Relaxed point defects in Sn3S4 (C2/m)

Each is one defect in a periodic cell, named by the atoms that it adds and removes. Nearby atoms may have rearranged, and its site needn't be the most stable one. Unless it was free, the lattice is the bulk crystal's, which may come from another functional.

In in place of one Sn atom (InS32Sn23, charge +1), relaxed in r2SCAN+rVV10:
56
Lattice="2.3287 7.5315 -5.846 2.3287 -7.5315 -5.846 -12.6977 0 -6.7256" pbc="T T T"
Sn -6.045 -1.846 -13.912
Sn -6.042 1.839 -13.912
S -3.533 -0.003 -13.722
S -7.781 -3.726 -13.407
S -7.78 3.717 -13.406
S -7.799 -0.003 -13.338
Sn -10.319 -3.741 -12.615
Sn -10.318 3.736 -12.615
Sn -2.879 -1.891 -12.098
Sn -2.877 1.885 -12.099
S -5.548 -5.714 -11.291
S -5.44 -1.899 -11.279
S -5.439 1.891 -11.28
S -5.545 5.704 -11.291
S -9.507 -5.764 -10.985
S -9.74 -1.902 -10.952
S -9.739 1.898 -10.953
S -9.503 5.763 -10.981
S 2.123 -0.003 -10.886
Sn -7.164 -3.784 -10.769
Sn -7.161 3.776 -10.768
Sn -7.159 -0.004 -10.733
S -2.287 -3.78 -10.483
S -2.27 -0.003 -10.493
S -2.287 3.774 -10.483
Sn 0.408 -1.886 -10.286
Sn 0.409 1.881 -10.285
Sn -8.425 -1.913 -8.14
Sn -8.423 1.907 -8.14
S -5.891 -3.747 -7.855
S -5.823 -0.003 -7.862
S -5.892 3.739 -7.853
S -10.191 -0.002 -7.797
Sn -0.912 -3.78 -7.654
Sn -0.949 -0.003 -7.681
Sn -0.912 3.775 -7.654
S 1.712 -5.618 -7.453
S 1.737 -1.875 -7.479
S 1.737 1.87 -7.478
S 1.712 5.612 -7.451
S -2.639 -5.642 -7.06
S -2.629 -1.9 -7.056
S -2.628 1.894 -7.055
S -2.64 5.636 -7.06
Sn -5.179 -1.878 -6.256
Sn -5.175 1.871 -6.256
Sn 2.314 -0.003 -5.856
In -9.65 -0.005 -5.282
S -0.194 -3.784 -5.031
S -0.229 -0.003 -5.048
S -0.193 3.778 -5.031
S -4.594 -0.004 -4.63
Sn -1.917 -1.899 -4.453
Sn -1.915 1.893 -4.45
Sn -3.311 -0.003 -1.838
Sn -0.026 -0.002 -0.068

In in place of one Sn atom (InS32Sn23, charge -1), relaxed in r2SCAN+rVV10:
56
Lattice="2.3287 7.5315 -5.846 2.3287 -7.5315 -5.846 -12.6977 0 -6.7256" pbc="T T T"
In -4.966 -0.002 -16.531
Sn -6.082 -1.867 -14.012
Sn -6.08 1.863 -14.011
S -3.446 0 -13.739
S -7.816 -3.755 -13.377
S -7.802 -0.001 -13.388
S -7.817 3.75 -13.377
Sn -10.35 -3.766 -12.577
Sn -10.351 3.766 -12.577
Sn -2.85 -1.878 -12.127
Sn -2.849 1.879 -12.127
S -5.432 -5.672 -11.36
S -5.405 -1.877 -11.355
S -5.405 1.874 -11.355
S -5.432 5.669 -11.359
S -9.699 -5.65 -10.978
S -9.759 -1.87 -10.964
S -9.761 1.87 -10.964
S -9.7 5.649 -10.977
S 2.124 0.002 -10.877
Sn -7.138 -0.002 -10.773
Sn -7.074 3.774 -10.751
Sn -7.073 -3.778 -10.749
S -2.248 -3.762 -10.51
S -2.216 0 -10.501
S -2.249 3.763 -10.509
Sn 0.407 -1.874 -10.291
Sn 0.408 1.878 -10.29
Sn -8.457 -1.879 -8.099
Sn -8.455 1.872 -8.099
S -5.743 -3.776 -7.919
S -5.764 0 -7.912
S -5.744 3.777 -7.918
Sn -0.928 -3.757 -7.665
Sn -0.944 0.001 -7.659
Sn -0.928 3.761 -7.665
S -10.174 -0.002 -7.627
S 1.689 -5.642 -7.477
S 1.719 -1.881 -7.465
S 1.717 1.881 -7.464
S 1.689 5.642 -7.477
S -2.593 -5.663 -7.065
S -2.631 -1.888 -7.067
S -2.631 1.89 -7.065
S -2.593 5.666 -7.066
Sn -12.652 0 -6.776
Sn -5.241 -1.883 -6.268
Sn -5.239 1.884 -6.269
Sn 2.309 0 -5.847
S -0.237 -3.752 -5.042
S -0.258 0.002 -5.039
S -0.236 3.755 -5.042
S -4.582 0 -4.657
Sn -1.967 -1.886 -4.456
Sn -1.964 1.89 -4.453
Sn -3.192 0.002 -1.807

In in place of one Sn atom (InS32Sn23, atomic moments summing to 0.7 μB), relaxed in r2SCAN+rVV10:
56
Lattice="2.3287 7.5315 -5.846 2.3287 -7.5315 -5.846 -12.6977 0 -6.7256" pbc="T T T"
In -4.984 -0.004 -16.768
Sn -6.053 -1.848 -13.963
Sn -6.052 1.842 -13.963
S -3.498 -0.003 -13.737
S -7.789 -3.731 -13.396
S -7.806 -0.003 -13.37
S -7.789 3.723 -13.396
Sn -10.332 -3.76 -12.595
Sn -10.331 3.754 -12.595
Sn -2.872 -1.884 -12.112
Sn -2.871 1.878 -12.112
S -5.494 -5.694 -11.328
S -5.424 -1.883 -11.323
S -5.424 1.876 -11.323
S -5.493 5.688 -11.327
S -9.583 -5.703 -10.995
S -9.742 -1.884 -10.958
S -9.742 1.877 -10.959
S -9.582 5.697 -10.994
S 2.118 -0.003 -10.88
Sn -7.115 -3.78 -10.761
Sn -7.17 -0.004 -10.767
Sn -7.114 3.773 -10.76
S -2.28 -3.773 -10.493
S -2.249 -0.003 -10.498
S -2.28 3.766 -10.493
Sn 0.403 -1.883 -10.282
Sn 0.404 1.878 -10.281
Sn -8.437 -1.898 -8.125
Sn -8.436 1.891 -8.125
S -5.83 -3.76 -7.88
S -5.795 -0.003 -7.884
S -5.83 3.754 -7.88
Sn -0.93 -3.768 -7.657
S -10.179 -0.003 -7.69
Sn -0.951 -0.002 -7.662
Sn -0.93 3.763 -7.657
S 1.696 -5.633 -7.473
S 1.724 -1.883 -7.466
S 1.725 1.876 -7.466
S 1.696 5.626 -7.473
S -2.623 -5.652 -7.057
S -2.636 -1.893 -7.051
S -2.636 1.888 -7.05
S -2.623 5.647 -7.058
Sn -5.215 -1.879 -6.253
Sn -5.214 1.872 -6.254
Sn 2.305 -0.004 -5.848
S -0.218 -3.772 -5.032
S -0.248 -0.003 -5.037
S -0.218 3.767 -5.032
S -4.599 -0.003 -4.633
Sn -1.94 -1.897 -4.44
Sn -1.939 1.891 -4.439
Sn -3.27 -0.003 -1.823
Sn 0.001 -0.003 -0.068

One interstitial Zn atom (S32Sn24Zn, charge +2), relaxed in r2SCAN+rVV10:
57
Lattice="2.3287 7.5315 -5.846 2.3287 -7.5315 -5.846 -12.6977 0 -6.7256" pbc="T T T"
Sn -4.671 0.031 -16.564
Sn -6.147 -1.926 -14.097
Sn -6.12 1.85 -14.017
S -3.424 0.038 -13.816
S -7.917 -3.765 -13.57
S -7.763 -0.044 -13.353
S -7.784 3.766 -13.382
Sn -10.315 0.018 -12.607
Sn -10.339 3.766 -12.58
Sn -2.814 -1.835 -12.249
Sn -2.816 1.834 -12.117
S -5.374 1.885 -11.415
S -5.373 5.647 -11.415
S -5.395 -5.545 -11.345
S -5.396 -1.985 -11.345
S -9.777 -5.595 -11.004
Sn -7.563 -3.766 -11.003
S -9.777 -1.938 -11.004
S -9.706 1.875 -10.961
S -9.706 5.656 -10.962
S 2.129 0.014 -10.897
Sn -7.068 3.767 -10.807
Sn -7 -0.03 -10.718
S -2.267 3.765 -10.558
S -2.378 -3.766 -10.487
S -2.264 -0.041 -10.527
Sn 0.483 -1.872 -10.271
Sn 0.373 1.858 -10.313
Zn -4.563 -3.767 -9.842
Sn -8.481 1.926 -8.257
Sn -8.447 -1.849 -8.17
S -5.753 -0.039 -7.971
S -5.775 -3.766 -7.934
S -5.71 3.766 -7.947
Sn -0.949 -3.767 -7.699
Sn -0.895 0.01 -7.658
Sn -0.889 3.765 -7.674
S 1.689 -5.689 -7.499
S 1.688 -1.844 -7.499
S -10.092 0.043 -7.507
S 1.766 1.885 -7.474
S 1.765 5.646 -7.475
S -2.623 -5.662 -7.104
S -2.622 -1.871 -7.104
S -2.597 1.905 -7.054
S -2.596 5.625 -7.054
Sn -12.644 -0.019 -6.761
Sn -5.145 1.834 -6.404
Sn -5.143 -1.835 -6.271
Sn 2.155 -3.767 -5.919
S -0.275 -3.767 -5.057
S -0.2 -0.015 -5.051
S -0.172 3.765 -5.073
S -4.592 0.041 -4.682
Sn -1.954 -1.859 -4.466
Sn -1.847 1.87 -4.426
Sn -3.224 -0.011 -1.813

One interstitial Zn atom (S32Sn24Zn), relaxed in r2SCAN+rVV10:
57
Lattice="2.3287 7.5315 -5.846 2.3287 -7.5315 -5.846 -12.6977 0 -6.7256" pbc="T T T"
Sn -4.774 -0.021 -16.562
Sn -6.168 -1.899 -14.008
Sn -5.985 1.868 -13.905
S -3.499 -0.021 -13.761
S -7.885 0.023 -13.5
S -7.779 3.728 -13.374
S -7.844 -3.787 -13.319
Sn -10.327 3.796 -12.556
Sn -2.86 -1.902 -12.132
Sn -2.859 1.864 -12.132
S -5.383 -5.656 -11.354
S -5.442 -1.854 -11.379
S -5.396 1.849 -11.31
S -5.392 5.649 -11.33
S -9.733 5.728 -10.96
S -9.816 -5.772 -10.9
S -9.738 1.835 -10.899
S -9.733 -1.866 -10.848
S 2.171 0.026 -10.765
Sn -7.033 -3.758 -10.689
Sn -7.157 0.002 -10.661
Sn -7.074 3.761 -10.727
S -2.286 -3.752 -10.465
S -2.215 -0.02 -10.504
S -2.245 3.759 -10.487
Sn 0.273 1.867 -10.357
Sn 0.456 -1.897 -10.257
Zn 3.49 0.927 -8.77
Sn -8.421 -1.915 -8.121
Sn -8.436 1.929 -8.12
S -5.757 3.779 -7.955
S -5.8 -3.771 -7.931
S -5.82 -0.003 -7.896
Sn -0.963 -3.77 -7.691
Sn -0.946 -0.02 -7.705
Sn -1.005 3.776 -7.729
S 1.694 5.664 -7.574
S 1.695 -5.693 -7.523
S 1.692 -1.809 -7.462
S -10.082 0.007 -7.507
S 1.772 1.76 -7.518
S -2.65 -5.677 -7.106
S -2.649 -1.886 -7.089
S -2.661 1.88 -7.064
S -2.604 5.675 -7.04
Sn -12.624 -0.05 -6.896
Sn -5.184 -1.896 -6.285
Sn -5.187 1.92 -6.286
Sn 2.288 -3.737 -5.865
Sn 2.243 -0.052 -5.68
S -0.295 0.015 -5.063
S -0.197 3.743 -5.101
S -0.262 -3.806 -5.046
S -4.55 -0.002 -4.671
Sn -1.949 -1.915 -4.453
Sn -1.939 1.934 -4.45
Sn -3.233 0.002 -1.926

One interstitial Zn atom (S32Sn24Zn, charge +1, atomic moments summing to 0.7 μB), loosely relaxed in r2SCAN+rVV10:
57
Lattice="2.3287 7.5315 -5.846 2.3287 -7.5315 -5.846 -12.6977 0 -6.7256" pbc="T T T"
Sn -4.754 -0.024 -16.546
Sn -6.2 -1.89 -14.004
Sn -5.988 1.862 -13.892
S -3.483 -0.016 -13.759
S -7.914 0.035 -13.512
S -7.781 3.72 -13.368
S -7.85 -3.79 -13.305
Sn -10.326 3.789 -12.56
Sn -2.859 -1.898 -12.132
Sn -2.858 1.856 -12.131
S -5.451 -1.851 -11.378
S -5.394 -5.653 -11.343
S -5.402 1.854 -11.3
S -5.396 5.639 -11.327
S -9.752 5.686 -10.97
S -9.806 -5.732 -10.925
S -9.768 -1.91 -10.871
S -9.765 1.861 -10.933
S 2.199 0.036 -10.75
Sn -7.057 -3.75 -10.684
Sn -7.096 3.76 -10.721
Sn -7.111 0.007 -10.624
S -2.265 -3.756 -10.487
S -2.232 -0.017 -10.504
S -2.232 3.745 -10.503
Sn 0.272 1.862 -10.374
Sn 0.487 -1.888 -10.261
Zn 3.488 1.014 -8.772
Sn -8.437 -1.909 -8.104
Sn -8.434 1.924 -8.093
S -5.813 -3.787 -7.915
S -5.814 -0.001 -7.896
S -5.78 3.776 -7.932
Sn -0.942 -3.77 -7.696
Sn -0.965 -0.023 -7.721
Sn -0.982 3.783 -7.735
S 1.723 -5.668 -7.489
S -10.093 0.011 -7.498
S 1.761 1.801 -7.493
S 1.728 5.619 -7.549
S 1.709 -1.847 -7.45
S -2.642 -5.674 -7.12
S -2.646 -1.893 -7.091
S -2.649 1.881 -7.075
S -2.593 5.678 -7.039
Sn -5.185 -1.901 -6.286
Sn -5.186 1.913 -6.286
Sn 2.286 -3.743 -5.861
Sn 2.255 -0.062 -5.693
S -0.261 -3.813 -5.051
S -0.282 0.012 -5.075
S -0.192 3.743 -5.115
S -4.556 0 -4.672
Sn -1.934 -1.91 -4.469
Sn -1.937 1.927 -4.479
Sn -3.276 0.007 -1.963
Sn 0.064 -0.062 -0.157

One interstitial Na atom (NaS32Sn24, charge +1), relaxed in r2SCAN+rVV10:
57
Lattice="2.3287 7.5315 -5.846 2.3287 -7.5315 -5.846 -12.6977 0 -6.7256" pbc="T T T"
Sn -4.769 0.008 -16.572
Sn -6.077 -1.841 -13.966
Sn -6.063 1.899 -13.89
S -3.469 0.014 -13.76
S -7.745 -3.766 -13.404
S -7.796 0.009 -13.342
S -7.759 3.766 -13.231
Sn -10.273 -3.767 -12.799
Sn -10.36 -0.004 -12.588
Sn -10.439 3.765 -12.383
Sn -2.852 -1.864 -12.145
Sn -2.848 1.882 -12.144
S -5.403 -5.648 -11.344
S -5.403 -1.884 -11.344
S -5.387 1.873 -11.294
S -5.387 5.657 -11.295
S -9.762 -5.587 -11.033
S -9.768 -1.952 -11.028
S 2.106 0.007 -10.952
S -9.794 1.833 -10.892
S -9.794 5.697 -10.891
Sn -7.106 -3.765 -10.753
Sn -7.098 -0.009 -10.727
Sn -7.033 3.766 -10.601
S -2.251 -3.768 -10.542
S -2.23 0.011 -10.528
S -2.214 3.765 -10.537
Sn 0.376 1.897 -10.394
Sn 0.383 -1.846 -10.33
Na -11.509 -3.785 -9.667
Sn -8.404 1.842 -8.12
Sn -8.392 -1.9 -8.046
S -5.816 -3.767 -7.903
S -5.798 -0.015 -7.915
S -5.778 3.765 -7.904
Sn -0.992 -3.767 -7.84
Sn -0.937 0.008 -7.724
Sn -0.922 3.764 -7.694
S 1.765 -5.698 -7.562
S 1.766 -1.837 -7.561
S -10.124 -0.009 -7.497
S 1.741 1.943 -7.418
S 1.746 5.582 -7.423
S -2.639 -5.66 -7.147
S -2.639 -1.874 -7.145
S -2.629 1.883 -7.105
S -2.629 5.645 -7.106
Sn -5.177 -1.884 -6.298
Sn -5.18 1.862 -6.3
S -0.262 -3.768 -5.213
S -0.223 -0.01 -5.106
S -0.271 3.765 -5.047
S -4.559 -0.013 -4.682
Sn -1.952 -1.901 -4.546
Sn -1.945 1.842 -4.484
Sn -3.265 -0.012 -1.877
Sn 0.009 -0.002 -0.019

One interstitial Na atom (NaS32Sn24, charge -1), loosely relaxed in r2SCAN+rVV10:
57
Lattice="2.3287 7.5315 -5.846 2.3287 -7.5315 -5.846 -12.6977 0 -6.7256" pbc="T T T"
Sn -4.835 0.002 -16.591
Sn -6.077 -1.87 -13.933
Sn -6.044 1.888 -13.913
S -3.525 0.02 -13.741
S -7.814 -3.756 -13.351
S -7.819 3.76 -13.339
S -7.734 0.012 -13.248
Sn -10.368 3.78 -12.559
Sn -2.857 -1.89 -12.132
Sn -2.857 1.913 -12.132
S -5.401 5.673 -11.351
S -5.402 -5.66 -11.345
S -5.385 -1.864 -11.319
S -5.386 1.882 -11.308
S -9.741 -5.746 -10.984
S 2.02 0.012 -11.02
S -9.761 5.785 -10.96
S -9.743 -1.859 -10.849
S -9.743 1.874 -10.845
Sn -7.071 -3.764 -10.737
Sn -7.064 3.78 -10.725
Sn -7.104 0.004 -10.621
S -2.271 -3.755 -10.471
S -2.192 0.019 -10.523
S -2.273 3.763 -10.469
Sn 0.331 1.888 -10.351
Sn 0.362 -1.87 -10.332
Na 3.491 0.077 -8.77
Sn -8.425 -1.928 -8.141
Sn -8.392 1.935 -8.128
S -5.77 -3.772 -7.952
S -5.81 0.014 -7.898
S -5.773 3.78 -7.95
Sn -0.977 -3.751 -7.693
Sn -0.883 0.002 -7.674
Sn -0.968 3.768 -7.68
S 1.701 -5.659 -7.575
S 1.7 5.672 -7.57
S 1.715 -1.745 -7.458
S -10.072 0.01 -7.545
S 1.695 1.785 -7.434
S -2.658 -5.647 -7.111
S -2.647 -1.86 -7.068
S -2.642 1.872 -7.076
S -2.658 5.666 -7.101
Sn -12.609 0.012 -6.926
Sn -5.188 -1.906 -6.288
Sn -5.186 1.921 -6.289
Sn 2.326 -3.752 -5.86
Sn 2.236 0.012 -5.644
S -0.223 -3.772 -5.08
S -0.229 3.777 -5.067
S -0.299 0.01 -5.028
S -4.562 0.013 -4.677
Sn -1.946 -1.929 -4.432
Sn -1.98 1.936 -4.447
Sn -3.275 0.004 -1.956

One interstitial Na atom (NaS32Sn24, atomic moments summing to 0.7 μB), relaxed in r2SCAN+rVV10:
57
Lattice="2.3287 7.5315 -5.846 2.3287 -7.5315 -5.846 -12.6977 0 -6.7256" pbc="T T T"
Sn -4.814 0.006 -16.592
Sn -6.074 -1.865 -13.91
Sn -6.059 1.881 -13.899
S -3.508 0.014 -13.741
S -7.81 -3.75 -13.343
S -7.814 3.761 -13.336
S -7.75 0.009 -13.241
Sn -10.368 3.78 -12.563
Sn -2.86 -1.879 -12.134
Sn -2.859 1.9 -12.133
S -5.407 -5.656 -11.339
S -5.392 -1.872 -11.305
S -5.392 1.889 -11.299
S -5.406 5.67 -11.343
S -9.753 -5.723 -11.002
S 2.038 0.01 -11.027
S -9.77 5.757 -10.987
S -9.767 -1.888 -10.868
S -9.767 1.906 -10.862
Sn -7.08 -3.765 -10.726
Sn -7.076 3.783 -10.719
Sn -7.083 0.005 -10.623
S -2.256 -3.746 -10.494
S -2.205 0.012 -10.526
S -2.258 3.761 -10.492
Sn 0.362 -1.865 -10.356
Sn 0.347 1.882 -10.367
Na 3.49 0.069 -8.769
Sn -8.419 -1.925 -8.124
Sn -8.402 1.936 -8.118
S -5.787 -3.77 -7.928
S -5.8 0.009 -7.894
S -5.787 3.784 -7.927
Sn -0.968 -3.75 -7.697
Sn -0.904 0.006 -7.674
Sn -0.964 3.767 -7.691
S 1.723 -5.627 -7.557
S 1.723 5.644 -7.552
S -10.075 0.009 -7.546
S 1.725 -1.776 -7.43
S 1.709 1.809 -7.416
S -2.654 -5.645 -7.121
S -2.641 -1.86 -7.077
S -2.639 1.876 -7.081
S -2.655 5.66 -7.114
Sn -12.603 0.012 -6.931
Sn -5.188 -1.897 -6.287
Sn -5.188 1.913 -6.287
Sn 2.329 -3.754 -5.855
Sn 2.232 0.012 -5.641
S -0.225 -3.769 -5.082
S -0.23 3.78 -5.076
S -0.294 0.008 -5.027
S -4.572 0.01 -4.681
Sn -1.969 1.936 -4.457
Sn -1.954 -1.926 -4.45
Sn -3.293 0.005 -1.954

One interstitial Al atom (AlS32Sn24, charge +3), loosely relaxed in r2SCAN+rVV10:
57
Lattice="2.3287 7.5315 -5.846 2.3287 -7.5315 -5.846 -12.6977 0 -6.7256" pbc="T T T"
Sn -4.684 0.019 -16.51
Sn -6.21 -1.953 -14.124
Sn -6.12 1.829 -13.971
S -3.429 0.038 -13.799
S -7.974 -3.767 -13.56
S -7.759 -0.064 -13.294
S -7.773 3.765 -13.339
Sn -10.321 0.016 -12.581
Sn -10.313 3.765 -12.548
Sn -2.791 -1.815 -12.237
Sn -2.797 1.809 -12.103
S -5.359 1.877 -11.394
S -5.359 5.652 -11.394
S -5.367 -5.548 -11.303
S -5.366 -1.985 -11.303
S -9.843 -5.569 -10.96
Sn -7.768 -3.767 -10.981
S -9.843 -1.963 -10.961
S 2.141 0.015 -10.855
S -9.68 1.861 -10.922
S -9.68 5.67 -10.922
Sn -7.037 3.765 -10.778
Sn -7.013 -0.021 -10.664
S -2.298 3.765 -10.577
S -2.252 -0.051 -10.499
S -2.504 -3.766 -10.385
Sn 0.356 1.84 -10.285
Sn 0.51 -1.878 -10.236
Al -4.723 -3.766 -10.001
Sn -8.538 1.951 -8.278
Sn -8.45 -1.831 -8.126
S -5.714 -3.766 -7.984
S -5.757 -0.038 -7.953
S -5.673 3.766 -7.892
Sn -1.003 -3.766 -7.698
Sn -0.887 0.018 -7.618
Sn -0.855 3.766 -7.63
S 1.683 -5.701 -7.478
S 1.683 -1.831 -7.479
S -10.087 0.063 -7.448
S 1.788 1.887 -7.437
S 1.789 5.644 -7.437
S -2.626 -5.683 -7.076
S -2.626 -1.849 -7.077
S -2.582 1.917 -7.013
S -2.582 5.614 -7.014
Sn -12.649 -0.016 -6.735
Sn -5.119 1.815 -6.391
Sn -5.126 -1.81 -6.257
Sn 2.052 -3.766 -5.909
S -0.322 -3.766 -5.03
S -0.188 -0.015 -5.009
S -0.137 3.766 -5.041
S -4.582 0.051 -4.653
Sn -1.973 -1.84 -4.44
Sn -1.818 1.879 -4.389
Sn -3.215 -0.018 -1.772

One interstitial Al atom (AlS32Sn24, charge +1), loosely relaxed in r2SCAN+rVV10:
57
Lattice="2.3287 7.5315 -5.846 2.3287 -7.5315 -5.846 -12.6977 0 -6.7256" pbc="T T T"
S -7.807 -1.552 -16.589
Sn -4.726 -0.01 -16.475
Sn -6.083 -1.931 -13.998
Sn -5.989 1.897 -13.963
S -3.479 0.02 -13.74
S -7.749 -0.005 -13.471
S -7.717 3.748 -13.373
S -7.825 -3.81 -13.284
Sn -2.88 -1.891 -12.167
Sn -2.839 1.912 -12.095
S -5.399 -1.871 -11.373
S -5.386 -5.673 -11.31
S -5.408 1.834 -11.32
S -5.372 5.659 -11.329
S -10.014 -5.767 -10.881
S -9.795 -1.965 -10.92
S 2.036 0.023 -10.795
S -9.645 1.671 -10.829
Sn -7.02 -3.761 -10.7
Sn -7.16 -0.02 -10.651
Sn -7.05 3.737 -10.749
S -2.265 -3.757 -10.53
S -2.237 0.003 -10.523
S -2.259 3.805 -10.471
Sn 0.272 -1.874 -10.302
Sn 0.375 1.952 -10.264
Al 3.482 -0.007 -8.765
Sn -8.371 -1.952 -8.107
Sn -8.474 1.864 -8.1
S -5.776 -3.755 -7.889
S -5.786 0.004 -7.905
S -5.784 3.745 -7.946
Sn -0.99 0.032 -7.789
Sn -1.021 -3.75 -7.722
S 2.096 1.574 -7.679
Sn -0.996 3.817 -7.673
S 1.612 5.876 -7.593
S 1.754 -5.548 -7.503
S 1.978 -1.742 -7.544
S -10.083 -0.062 -7.414
S -2.657 -1.841 -7.108
S -2.673 1.896 -7.089
S -2.641 5.716 -7.099
S -2.644 -5.639 -7.046
Sn -12.586 0.054 -6.913
Sn -5.187 -1.868 -6.258
Sn -5.187 1.887 -6.312
Sn 2.326 3.776 -5.853
Sn 2.329 -3.762 -5.843
Sn 2.211 -0.034 -5.662
S -0.289 0.084 -5.158
S -0.217 -3.699 -5.138
S -0.33 3.807 -5.046
S -4.586 0.013 -4.663
Sn -1.895 -1.843 -4.472
Sn -2.001 1.975 -4.465
Sn -3.226 0.041 -1.931

One interstitial Al atom (AlS32Sn24, charge -1), loosely relaxed in r2SCAN+rVV10:
57
Lattice="2.3287 7.5315 -5.846 2.3287 -7.5315 -5.846 -12.6977 0 -6.7256" pbc="T T T"
Sn -4.834 0.029 -16.6
Sn -6.131 -1.967 -14.097
Sn -6.076 1.836 -13.997
S -3.387 0.046 -13.814
S -7.931 -3.766 -13.534
S -7.746 -0.06 -13.379
S -7.747 3.766 -13.402
Sn -10.316 3.766 -12.582
Sn -2.812 -1.809 -12.219
Sn -2.824 1.816 -12.073
S -5.38 1.853 -11.399
S -5.381 5.678 -11.399
S -5.271 -5.581 -11.276
S -5.27 -1.95 -11.275
S -9.728 -5.561 -10.881
Sn -7.81 -3.764 -10.914
S -9.732 -1.969 -10.882
Sn -7.161 -0.028 -10.754
S 2.089 0.006 -10.821
S -9.401 1.81 -10.848
Sn -7.11 3.766 -10.823
S -9.399 5.719 -10.846
S -2.257 -0.02 -10.459
S -2.351 3.765 -10.533
S -2.459 -3.766 -10.355
Sn 0.443 -1.887 -10.184
Sn 0.376 1.863 -10.23
Al -4.7 -3.766 -10.033
Sn -8.459 1.967 -8.251
Sn -8.404 -1.835 -8.151
S -5.684 -3.766 -8.005
S -5.716 -0.046 -7.967
S -5.63 3.765 -7.925
Sn -1.018 -3.766 -7.681
S 1.59 -5.71 -7.593
S 1.593 -1.821 -7.592
Sn -0.92 0.015 -7.606
Sn -0.783 3.764 -7.553
S -10.074 0.061 -7.533
S 1.591 1.899 -7.54
S 1.589 5.631 -7.541
S -2.663 -5.665 -7.069
S -2.664 -1.867 -7.069
S -2.607 1.932 -7.002
S -2.606 5.598 -7.001
Sn -5.141 1.809 -6.372
Sn -5.153 -1.817 -6.226
Sn 2.122 -3.766 -5.995
Sn 2.337 0.014 -5.906
S -0.289 -3.767 -5.036
S -0.239 -0.007 -4.976
S -0.178 3.765 -4.944
S -4.586 0.019 -4.613
Sn -1.95 -1.865 -4.384
Sn -1.886 1.885 -4.339
Sn -3.248 -0.017 -1.76
Sn 0.008 -0.015 -0.06

One interstitial Al atom (AlS32Sn24, atomic moments summing to 0.7 μB), loosely relaxed in r2SCAN+rVV10:
57
Lattice="2.3287 7.5315 -5.846 2.3287 -7.5315 -5.846 -12.6977 0 -6.7256" pbc="T T T"
S -7.796 -1.599 -16.592
S -7.751 1.696 -16.643
Sn -4.734 -0.008 -16.483
Sn -6.049 -1.937 -14.006
Sn -5.997 1.912 -13.988
S -3.463 0.014 -13.74
S -7.724 0.001 -13.469
S -7.722 3.772 -13.372
S -7.785 -3.806 -13.33
Sn -2.864 -1.901 -12.147
Sn -2.845 1.919 -12.113
S -5.394 -1.848 -11.368
S -5.374 -5.677 -11.313
S -5.399 1.828 -11.344
S -5.366 5.67 -11.327
S -9.717 -1.845 -10.881
S 2.006 0.019 -10.797
S -9.653 1.707 -10.832
Sn -7.02 3.735 -10.757
Sn -7.003 -3.749 -10.73
Sn -7.258 -0.014 -10.704
S -2.271 -3.776 -10.504
S -2.251 0.006 -10.522
S -2.271 3.809 -10.477
Sn 0.279 -1.891 -10.276
Sn 0.332 1.956 -10.259
Al 3.489 0.009 -8.771
Sn -8.377 -1.928 -8.121
Sn -8.435 1.882 -8.122
S -5.774 -3.736 -7.911
S -5.759 0.006 -7.91
S -5.775 3.741 -7.939
Sn -0.981 0.028 -7.783
Sn -1.037 -3.762 -7.692
S 2.081 1.62 -7.677
Sn -1.024 3.816 -7.665
S 2.038 -1.676 -7.625
S 1.612 5.84 -7.59
S 1.673 -5.665 -7.542
S -10.083 -0.031 -7.418
S -2.643 -5.663 -7.051
S -2.662 -1.835 -7.105
S -2.671 1.881 -7.091
S -2.64 5.723 -7.075
Sn -12.583 0.031 -6.896
Sn -5.177 -1.855 -6.272
Sn -5.187 1.875 -6.296
Sn 2.325 -3.758 -5.847
Sn 2.325 3.776 -5.849
Sn 2.205 -0.011 -5.682
S -0.294 0.051 -5.156
S -0.263 -3.705 -5.093
S -0.326 3.78 -5.051
S -4.616 0.014 -4.656
Sn -1.997 1.948 -4.451
Sn -1.94 -1.862 -4.449
Sn -3.121 0.034 -1.873

One interstitial Al atom (AlS32Sn24, charge +2, atomic moments summing to 0.7 μB), loosely relaxed in r2SCAN+rVV10:
57
Lattice="2.3287 7.5315 -5.846 2.3287 -7.5315 -5.846 -12.6977 0 -6.7256" pbc="T T T"
S -7.766 -1.608 -16.622
Sn -4.726 -0.004 -16.479
Sn -6.092 -1.919 -13.977
Sn -6.039 1.905 -13.948
S -3.49 0.015 -13.74
S -7.783 0 -13.477
S -7.827 -3.799 -13.278
S -7.776 3.77 -13.321
Sn -10.367 -3.761 -12.568
Sn -2.875 -1.881 -12.149
Sn -2.843 1.9 -12.117
S -5.386 -5.663 -11.312
S -5.417 -1.865 -11.344
S -5.411 1.85 -11.315
S -5.375 5.658 -11.315
S -10.022 -5.791 -10.86
S -9.794 -1.934 -10.929
S -9.718 1.801 -10.887
S 2.071 0.02 -10.787
Sn -7.04 -3.763 -10.678
Sn -7.051 3.748 -10.701
Sn -7.093 -0.011 -10.605
S -2.267 -3.751 -10.521
S -2.224 0.004 -10.526
S -2.256 3.78 -10.493
Sn 0.324 -1.882 -10.321
Sn 0.383 1.94 -10.287
Al 3.483 -0.005 -8.764
Sn -8.395 -1.943 -8.07
Sn -8.45 1.892 -8.076
S -5.775 -3.76 -7.899
S -5.821 0.006 -7.892
S -5.788 3.77 -7.927
Sn -0.993 0.025 -7.787
Sn -1 -3.747 -7.742
Sn -0.99 3.804 -7.719
S 1.982 -1.718 -7.562
S 2.053 1.628 -7.641
S 1.75 -5.576 -7.491
S 1.676 5.748 -7.532
S -10.079 -0.032 -7.432
S -2.626 -5.644 -7.074
S -2.659 -1.85 -7.106
S -2.67 1.896 -7.103
S -2.635 5.7 -7.107
Sn -12.577 0.034 -6.903
Sn -5.185 -1.886 -6.271
Sn -5.189 1.905 -6.303
Sn 2.328 3.775 -5.848
Sn 2.198 -0.014 -5.668
S -0.213 -3.711 -5.143
S -0.295 0.054 -5.139
S -0.267 3.783 -5.098
S -4.55 0.013 -4.68
Sn -1.92 -1.873 -4.497
Sn -1.977 1.967 -4.502
Sn -3.287 0.031 -1.978
